Relaxed structures from a DFT study of Ga on Si's site at the Frank partial of interstitial type in Si (Fd-3m)

They can include metastable forms and reference structures, such as a clean host or a free molecule. Learned potentials proposed many of the starting structures, and made any amorphous part.

The defect in the dipole's cell (GaSi623, charge +1), relaxed in r2SCAN:
624
Lattice="20.0514 -20.3168 -0.0005 20.2121 20.3168 -0.0013 0 0 15.3992" pbc="T T T"
Si 25.356 -12.396 0.018
Si 18.65 -9.755 0.018
Si 14.118 -9.158 0.004
Si 20.9 -9.008 0.036
Si 14.136 -6.767 0.041
Si 25.564 6.792 0.033
Si 18.798 9.017 0.035
Si 25.58 9.185 -0.002
Si 21.045 9.769 0.014
Si 14.335 12.389 0.02
Si 25.371 -10.052 0.053
Si 27.657 -9.529 0.095
Si 27.651 -7.147 0.108
Si 20.928 -6.657 0.072
Si 29.913 -6.567 0.114
Si 23.21 -5.971 0.09
Si 16.372 -5.896 0.064
Si 23.258 -3.594 0.124
Si 16.387 -3.517 0.112
Si 25.556 -2.898 0.145
Si 11.799 -2.811 0.118
Si 18.668 -2.738 0.119
Si 21.045 2.75 0.115
Si 27.925 2.853 0.104
Si 23.323 3.532 0.102
Si 16.453 3.6 0.132
Si 23.332 5.913 0.056
Si 16.495 5.976 0.093
Si 9.775 6.557 0.127
Si 18.774 6.666 0.071
Si 12.039 7.137 0.113
Si 12.036 9.518 0.095
Si 14.321 10.046 0.054
Si 29.941 -4.168 0.152
Si 25.607 -0.482 0.222
Si 18.722 -0.367 0.18
Si 21.003 0.378 0.175
Si 14.166 2.892 0.161
Si 9.755 4.16 0.174
Si 14.176 0.472 0.274
Si 11.912 -0.296 0.425
Si 27.921 0.333 0.373
Si 8.291 -1.337 1.474
Si 31.46 1.439 1.527
Si 6.003 -1.135 1.603
Si 33.743 -1.119 1.724
Si 5.944 1.126 1.659
Si 33.72 1.148 1.667
Si 3.833 1.956 1.746
Si 37.793 1.982 1.741
Si 22.074 18.349 1.74
Si 19.73 -19.147 1.758
Si 17.556 -15.993 1.844
Si 6.383 -4.764 1.842
Si 8.501 -3.632 1.84
Si 35.85 -1.958 1.776
Si 22.125 16.007 1.838
Si 19.925 19.157 1.763
Si 24.113 -16.062 1.873
Si 19.752 -15.203 1.861
Si 26.439 -13.254 1.943
Si 13.09 -13.18 1.873
Si 19.752 -12.871 1.9
Si 15.272 -12.216 1.892
Si 21.988 -12.144 1.92
Si 15.278 -9.861 1.926
Si 10.809 -9.566 1.892
Si 17.507 -9.011 1.946
Si 10.856 -7.188 1.887
Si 33.34 -4.766 1.919
Si 35.629 -4.258 1.88
Si 31.212 3.716 1.854
Si 6.358 4.737 1.899
Si 33.325 4.818 1.853
Si 28.841 7.223 1.881
Si 22.195 9.031 1.941
Si 28.888 9.602 1.887
Si 24.422 9.891 1.92
Si 17.704 12.149 1.92
Si 24.429 12.248 1.886
Si 19.937 12.881 1.898
Si 26.611 13.227 1.865
Si 19.932 15.212 1.858
Si 28.739 -10.446 2.024
Si 22.011 -9.809 1.959
Si 24.287 -9.184 1.98
Si 30.999 -7.499 2.029
Si 24.311 -6.82 2.013
Si 17.525 -6.65 1.984
Si 26.593 -6.206 2.036
Si 12.979 -6.028 1.97
Si 19.789 -5.878 2
Si 12.969 -3.592 2.033
Si 19.824 -3.515 2.038
Si 15.231 -2.736 2.044
Si 24.487 2.752 2.029
Si 19.888 3.528 2.036
Si 26.742 3.618 2.019
Si 19.918 5.891 1.998
Si 26.724 6.055 1.96
Si 13.107 6.203 2.041
Si 22.179 6.668 1.978
Si 15.387 6.821 2.015
Si 8.692 7.491 2.037
Si 15.409 9.183 1.982
Si 17.684 9.814 1.958
Si 10.953 10.438 2.022
Si 13.255 13.232 1.954
Si 26.64 -3.799 2.067
Si 28.919 -3.152 2.114
Si 22.117 -2.787 2.051
Si 22.168 -0.411 2.09
Si 17.578 0.421 2.112
Si 24.455 0.353 2.129
Si 17.6 2.796 2.058
Si 10.789 3.153 2.133
Si 13.069 3.796 2.077
Si 15.308 -0.341 2.169
Si 28.859 -0.712 2.408
Si 10.871 0.717 2.425
Si 8.816 -0.067 3.338
Si 30.892 0.09 3.331
Si 5.023 -1.925 3.55
Si 32.545 -1.587 3.642
Si 7.139 1.596 3.583
Si 34.688 1.951 3.6
Si 20.745 -18.342 3.69
Si 2.867 -1.159 3.657
Si 36.845 -1.144 3.695
Si 2.832 1.154 3.67
Si 36.83 1.17 3.677
Si 18.928 18.349 3.701
Si 20.826 -16.001 3.782
Si 23.044 -15.264 3.801
Si 16.472 -15.219 3.778
Si 23.076 -12.95 3.842
Si 16.434 -12.898 3.814
Si 18.647 -12.095 3.83
Si 11.956 -10.221 3.819
Si 9.707 -6.535 3.802
Si 5.177 -4.213 3.757
Si 9.725 -4.146 3.788
Si 32.252 -3.878 3.824
Si 7.44 3.88 3.821
Si 29.964 4.192 3.791
Si 34.519 4.241 3.767
Si 29.986 6.579 3.801
Si 32.124 7.734 3.8
Si 25.58 9.184 3.847
Si 27.739 10.256 3.812
Si 21.049 12.11 3.826
Si 27.783 12.62 3.794
Si 23.26 12.921 3.807
Si 16.615 12.95 3.845
Si 23.222 15.242 3.769
Si 16.646 15.264 3.808
Si 18.86 16.007 3.783
Si 25.356 -12.395 3.868
Si 25.372 -10.051 3.903
Si 18.652 -9.754 3.868
Si 27.657 -9.525 3.945
Si 14.118 -9.158 3.854
Si 20.9 -9.008 3.886
Si 14.136 -6.767 3.891
Si 20.926 -6.657 3.923
Si 23.205 -5.971 3.94
Si 16.373 -5.896 3.913
Si 23.323 3.53 3.948
Si 23.332 5.912 3.904
Si 16.496 5.975 3.943
Si 18.774 6.666 3.92
Si 25.564 6.791 3.882
Si 18.798 9.017 3.885
Si 12.037 9.519 3.945
Si 21.045 9.769 3.863
Si 14.323 10.042 3.908
Si 14.339 12.382 3.877
Si 27.656 -7.143 3.958
Si 29.919 -6.562 3.968
Si 29.94 -4.165 4.01
Si 23.253 -3.595 3.975
Si 16.387 -3.516 3.961
Si 25.541 -2.887 3.997
Si 11.8 -2.811 3.968
Si 18.668 -2.738 3.967
Si 18.728 -0.367 4.022
Si 21.012 0.377 4.012
Si 21.045 2.75 3.962
Si 27.905 2.836 3.955
Si 14.166 2.892 4.01
Si 16.453 3.6 3.98
Si 9.754 4.16 4.024
Si 9.774 6.556 3.977
Si 12.039 7.137 3.962
Si 25.539 -0.464 4.101
Si 14.176 0.471 4.121
Si 27.796 0.313 4.243
Si 11.912 -0.297 4.273
Si 8.287 -1.337 5.324
Si 31.404 1.368 5.314
Si 5.998 -1.136 5.455
Si 5.936 1.125 5.514
Si 33.686 1.154 5.486
Si 19.751 -19.148 5.622
Si 35.846 -1.951 5.619
Si 33.742 -1.107 5.566
Si 3.823 1.954 5.603
Si 37.823 1.985 5.611
Si 22.08 18.347 5.596
Si 19.933 19.158 5.623
Si 24.111 -16.064 5.724
Si 17.562 -15.991 5.698
Si 19.756 -15.201 5.713
Si 13.083 -13.197 5.72
Si 15.266 -12.225 5.741
Si 10.809 -9.565 5.742
Si 10.856 -7.188 5.737
Si 6.381 -4.763 5.691
Si 33.332 -4.739 5.749
Si 35.626 -4.251 5.727
Si 8.5 -3.632 5.69
Si 31.194 3.663 5.683
Si 6.357 4.737 5.749
Si 33.31 4.794 5.695
Si 28.835 7.227 5.733
Si 28.885 9.605 5.738
Si 24.428 12.249 5.735
Si 19.938 12.88 5.75
Si 26.61 13.229 5.714
Si 19.935 15.211 5.712
Si 22.128 16.006 5.69
Si 26.439 -13.255 5.792
Si 19.755 -12.87 5.751
Si 21.989 -12.144 5.77
Si 15.274 -9.868 5.776
Si 22.011 -9.809 5.808
Si 24.286 -9.184 5.83
Si 17.503 -9.015 5.796
Si 17.521 -6.654 5.834
Si 12.979 -6.028 5.819
Si 19.917 5.891 5.847
Si 26.719 6.054 5.81
Si 22.179 6.668 5.826
Si 22.194 9.03 5.79
Si 15.411 9.18 5.834
Si 17.685 9.813 5.809
Si 24.421 9.892 5.769
Si 17.706 12.148 5.772
Si 13.251 13.251 5.795
Si 28.739 -10.446 5.873
Si 31 -7.5 5.879
Si 24.309 -6.821 5.862
Si 26.589 -6.206 5.884
Si 19.784 -5.881 5.85
Si 26.627 -3.798 5.914
Si 12.969 -3.592 5.882
Si 19.818 -3.518 5.888
Si 22.106 -2.788 5.901
Si 15.232 -2.736 5.893
Si 17.599 2.795 5.906
Si 24.473 2.751 5.882
Si 19.887 3.527 5.884
Si 26.73 3.616 5.868
Si 13.07 3.796 5.926
Si 13.107 6.202 5.89
Si 15.389 6.818 5.866
Si 8.692 7.491 5.886
Si 10.954 10.437 5.872
Si 28.904 -3.154 5.965
Si 22.133 -0.411 5.952
Si 15.31 -0.341 6.016
Si 17.581 0.42 5.957
Si 24.398 0.354 5.993
Si 10.79 3.153 5.982
Si 28.821 -0.712 6.241
Si 10.874 0.716 6.274
Si 8.82 -0.067 7.186
Si 30.862 0.082 7.159
Si 5.022 -1.926 7.405
Si 7.144 1.596 7.429
Si 34.653 1.949 7.434
Si 32.526 -1.585 7.473
Si 2.864 -1.16 7.516
Si 36.833 -1.142 7.545
Si 2.827 1.153 7.534
Si 36.803 1.171 7.518
Si 20.737 -18.344 7.562
Si 20.826 -16.002 7.635
Si 16.466 -15.223 7.626
Si 5.178 -4.215 7.609
Si 9.726 -4.145 7.637
Si 29.963 4.178 7.626
Si 34.509 4.24 7.614
Si 29.986 6.569 7.644
Si 32.122 7.727 7.646
Si 27.782 12.623 7.643
Si 23.223 15.242 7.621
Si 18.857 16.009 7.632
Si 18.919 18.351 7.554
Si 23.043 -15.265 7.653
Si 23.075 -12.951 7.693
Si 16.431 -12.902 7.663
Si 25.355 -12.396 7.718
Si 18.643 -12.097 7.679
Si 11.955 -10.226 7.667
Si 18.649 -9.757 7.718
Si 14.117 -9.161 7.704
Si 20.898 -9.01 7.736
Si 14.135 -6.769 7.741
Si 9.706 -6.534 7.652
Si 32.247 -3.878 7.668
Si 7.441 3.88 7.67
Si 25.559 6.794 7.73
Si 18.799 9.016 7.736
Si 25.578 9.186 7.696
Si 21.046 9.768 7.714
Si 27.735 10.261 7.661
Si 21.05 12.109 7.678
Si 14.336 12.391 7.719
Si 23.261 12.92 7.658
Si 16.614 12.953 7.694
Si 16.643 15.267 7.654
Si 25.371 -10.053 7.752
Si 27.656 -9.527 7.794
Si 27.653 -7.145 7.805
Si 20.923 -6.66 7.772
Si 29.916 -6.566 7.816
Si 23.202 -5.974 7.789
Si 16.37 -5.898 7.763
Si 23.245 -3.598 7.824
Si 16.385 -3.518 7.812
Si 25.53 -2.89 7.844
Si 11.8 -2.811 7.817
Si 18.664 -2.739 7.818
Si 21.037 2.749 7.814
Si 27.896 2.833 7.8
Si 23.314 3.533 7.799
Si 16.455 3.598 7.831
Si 23.327 5.914 7.755
Si 16.497 5.973 7.793
Si 9.775 6.556 7.826
Si 18.775 6.665 7.771
Si 12.04 7.136 7.812
Si 12.038 9.517 7.793
Si 14.321 10.048 7.754
Si 29.936 -4.169 7.853
Si 25.517 -0.467 7.944
Si 18.713 -0.367 7.878
Si 20.988 0.377 7.87
Si 14.167 2.891 7.86
Si 9.755 4.16 7.873
Si 14.179 0.471 7.971
Si 11.915 -0.297 8.122
Si 27.772 0.31 8.08
Si 31.38 1.372 9.132
Si 8.294 -1.338 9.173
Si 6.006 -1.136 9.304
Si 33.662 1.156 9.332
Si 33.715 -1.106 9.409
Si 5.948 1.125 9.362
Si 19.707 -19.149 9.483
Si 17.551 -15.996 9.548
Si 6.383 -4.764 9.542
Si 8.502 -3.632 9.54
Si 35.825 -1.948 9.469
Si 3.837 1.955 9.451
Si 37.762 1.978 9.476
Si 31.185 3.665 9.528
Si 33.304 4.791 9.545
Si 22.125 16.007 9.541
Si 22.066 18.348 9.451
Si 19.914 19.156 9.481
Si 24.114 -16.062 9.575
Si 19.749 -15.205 9.563
Si 26.439 -13.254 9.642
Si 13.08 -13.2 9.569
Si 19.749 -12.874 9.601
Si 15.263 -12.227 9.591
Si 21.984 -12.147 9.62
Si 15.273 -9.87 9.626
Si 10.808 -9.566 9.589
Si 17.502 -9.017 9.646
Si 10.856 -7.188 9.586
Si 33.329 -4.742 9.592
Si 35.622 -4.251 9.575
Si 6.359 4.737 9.599
Si 28.833 7.228 9.573
Si 22.195 9.03 9.642
Si 28.884 9.605 9.583
Si 24.421 9.89 9.62
Si 17.703 12.15 9.622
Si 24.43 12.248 9.586
Si 19.936 12.881 9.599
Si 13.25 13.249 9.642
Si 26.611 13.227 9.565
Si 19.932 15.212 9.561
Si 28.739 -10.447 9.722
Si 22.008 -9.812 9.658
Si 24.284 -9.187 9.679
Si 31 -7.505 9.724
Si 24.306 -6.824 9.71
Si 17.52 -6.655 9.684
Si 26.586 -6.211 9.732
Si 12.979 -6.028 9.669
Si 19.783 -5.883 9.7
Si 12.969 -3.593 9.732
Si 19.816 -3.519 9.739
Si 15.231 -2.736 9.744
Si 24.466 2.751 9.73
Si 19.887 3.527 9.738
Si 26.722 3.62 9.71
Si 19.917 5.891 9.699
Si 26.716 6.057 9.657
Si 13.107 6.202 9.74
Si 22.179 6.668 9.679
Si 15.388 6.819 9.714
Si 8.692 7.491 9.736
Si 15.41 9.181 9.679
Si 17.684 9.814 9.658
Si 10.954 10.434 9.72
Si 26.621 -3.804 9.757
Si 28.898 -3.162 9.805
Si 22.104 -2.79 9.752
Si 22.123 -0.413 9.802
Si 17.577 0.42 9.814
Si 24.385 0.354 9.837
Si 17.599 2.795 9.759
Si 10.79 3.153 9.832
Si 13.07 3.796 9.776
Si 15.308 -0.341 9.87
Si 28.806 -0.718 10.059
Si 10.876 0.716 10.123
Si 8.823 -0.069 11.036
Si 30.841 0.082 10.971
Si 5.027 -1.927 11.25
Si 32.503 -1.592 11.328
Si 7.149 1.595 11.281
Si 34.554 1.927 11.329
Si 20.744 -18.343 11.396
Si 2.871 -1.16 11.359
Si 36.794 -1.148 11.408
Si 2.833 1.153 11.373
Si 36.733 1.166 11.394
Si 18.891 18.352 11.411
Si 20.825 -16.001 11.483
Si 23.043 -15.264 11.502
Si 16.457 -15.233 11.477
Si 23.075 -12.951 11.542
Si 16.422 -12.909 11.513
Si 18.637 -12.102 11.529
Si 11.955 -10.223 11.515
Si 9.707 -6.536 11.501
Si 5.178 -4.215 11.458
Si 9.726 -4.146 11.487
Si 32.245 -3.887 11.513
Si 7.442 3.88 11.52
Si 29.953 4.195 11.465
Si 34.496 4.226 11.466
Si 29.981 6.581 11.487
Si 32.121 7.731 11.494
Si 25.58 9.184 11.548
Si 27.739 10.255 11.512
Si 21.049 12.109 11.527
Si 27.783 12.619 11.493
Si 23.261 12.92 11.508
Si 16.611 12.954 11.544
Si 23.222 15.241 11.469
Si 16.638 15.269 11.504
Si 18.853 16.008 11.482
Si 25.355 -12.397 11.567
Si 25.37 -10.054 11.601
Si 18.646 -9.76 11.567
Si 27.655 -9.53 11.643
Si 14.117 -9.16 11.553
Si 20.896 -9.013 11.586
Si 14.135 -6.768 11.591
Si 20.921 -6.662 11.622
Si 23.201 -5.977 11.638
Si 16.371 -5.897 11.613
Si 27.888 2.848 11.643
Si 23.331 5.912 11.607
Si 16.496 5.975 11.643
Si 18.774 6.665 11.621
Si 25.562 6.791 11.582
Si 18.798 9.016 11.585
Si 12.037 9.517 11.643
Si 21.045 9.768 11.564
Si 14.322 10.043 11.602
Si 14.335 12.385 11.565
Si 27.652 -7.149 11.652
Si 29.917 -6.577 11.661
Si 29.934 -4.183 11.689
Si 23.245 -3.602 11.674
Si 16.386 -3.517 11.662
Si 25.533 -2.898 11.692
Si 11.8 -2.811 11.668
Si 18.666 -2.738 11.669
Si 18.72 -0.367 11.733
Si 21 0.377 11.728
Si 21.042 2.749 11.667
Si 14.166 2.892 11.711
Si 23.32 3.531 11.654
Si 16.453 3.6 11.681
Si 9.756 4.16 11.723
Si 9.775 6.556 11.676
Si 12.04 7.136 11.662
Si 25.503 -0.479 11.779
Si 14.177 0.472 11.823
Si 27.75 0.325 11.892
Si 11.914 -0.297 11.974
Si 8.293 -1.338 13.023
Si 31.21 1.37 12.956
Si 6.006 -1.136 13.152
Si 5.946 1.125 13.21
Si 33.522 1.131 13.244
Si 19.728 -19.15 13.313
Si 35.775 -1.943 13.334
Si 33.634 -1.131 13.302
Si 3.835 1.955 13.296
Si 37.789 1.979 13.299
Si 22.075 18.347 13.291
Si 19.927 19.155 13.316
Si 24.113 -16.062 13.423
Si 17.554 -15.995 13.396
Si 19.75 -15.203 13.412
Si 13.074 -13.196 13.42
Si 19.751 -12.871 13.45
Si 15.26 -12.226 13.441
Si 10.809 -9.566 13.44
Si 10.856 -7.188 13.436
Si 6.383 -4.765 13.391
Si 33.33 -4.76 13.436
Si 35.617 -4.25 13.426
Si 8.502 -3.633 13.389
Si 31.173 3.671 13.364
Si 6.359 4.737 13.448
Si 33.301 4.795 13.392
Si 28.841 7.224 13.429
Si 28.887 9.602 13.436
Si 24.429 12.248 13.436
Si 19.936 12.88 13.448
Si 26.612 13.226 13.414
Si 19.931 15.212 13.409
Si 22.125 16.006 13.389
Si 26.439 -13.254 13.492
Si 21.987 -12.144 13.469
Si 15.273 -9.869 13.475
Si 22.011 -9.808 13.507
Si 24.288 -9.184 13.529
Si 17.502 -9.016 13.495
Si 17.521 -6.654 13.534
Si 12.979 -6.028 13.519
Si 19.917 5.891 13.549
Si 26.723 6.057 13.51
Si 22.179 6.668 13.528
Si 22.195 9.031 13.491
Si 15.409 9.183 13.53
Si 17.683 9.813 13.507
Si 24.422 9.891 13.47
Si 17.703 12.149 13.469
Si 13.249 13.236 13.488
Si 28.737 -10.448 13.572
Si 30.996 -7.505 13.577
Si 24.311 -6.818 13.56
Si 26.597 -6.21 13.581
Si 19.786 -5.881 13.551
Si 26.636 -3.798 13.608
Si 12.969 -3.592 13.583
Si 19.82 -3.517 13.59
Si 28.93 -3.161 13.639
Si 22.112 -2.789 13.603
Si 15.231 -2.736 13.594
Si 17.599 2.796 13.609
Si 24.482 2.751 13.585
Si 19.888 3.528 13.588
Si 26.738 3.619 13.571
Si 13.07 3.796 13.626
Si 13.107 6.203 13.59
Si 15.388 6.82 13.565
Si 8.692 7.49 13.586
Si 10.952 10.433 13.572
Si 22.148 -0.413 13.659
Si 15.308 -0.341 13.72
Si 17.577 0.421 13.664
Si 24.427 0.352 13.701
Si 10.79 3.153 13.682
Si 28.828 -0.712 13.802
Si 10.874 0.717 13.974
Si 8.821 -0.068 14.886
Ga 30.856 0.089 14.999
Si 5.026 -1.926 15.099
Si 7.147 1.596 15.129
Si 34.614 1.949 15.125
Si 20.745 -18.343 15.239
Si 2.87 -1.16 15.205
Si 36.818 -1.147 15.237
Si 2.833 1.153 15.219
Si 36.774 1.169 15.207
Si 18.909 18.352 15.243
Si 20.826 -16.001 15.331
Si 16.461 -15.225 15.324
Si 5.178 -4.215 15.307
Si 9.726 -4.146 15.337
Si 32.497 -1.673 15.259
Si 29.985 4.185 15.337
Si 34.5 4.241 15.31
Si 29.991 6.574 15.345
Si 32.124 7.734 15.349
Si 27.783 12.62 15.343
Si 23.222 15.242 15.319
Si 18.853 16.009 15.33
Si 23.044 -15.264 15.35
Si 23.075 -12.95 15.391
Si 16.428 -12.902 15.361
Si 18.643 -12.097 15.378
Si 11.956 -10.221 15.367
Si 9.707 -6.536 15.352
Si 32.268 -3.951 15.383
Si 7.441 3.88 15.37
Si 27.739 10.256 15.362
Si 21.049 12.109 15.376
Si 23.261 12.92 15.357
Si 16.612 12.952 15.391
Si 16.639 15.266 15.352
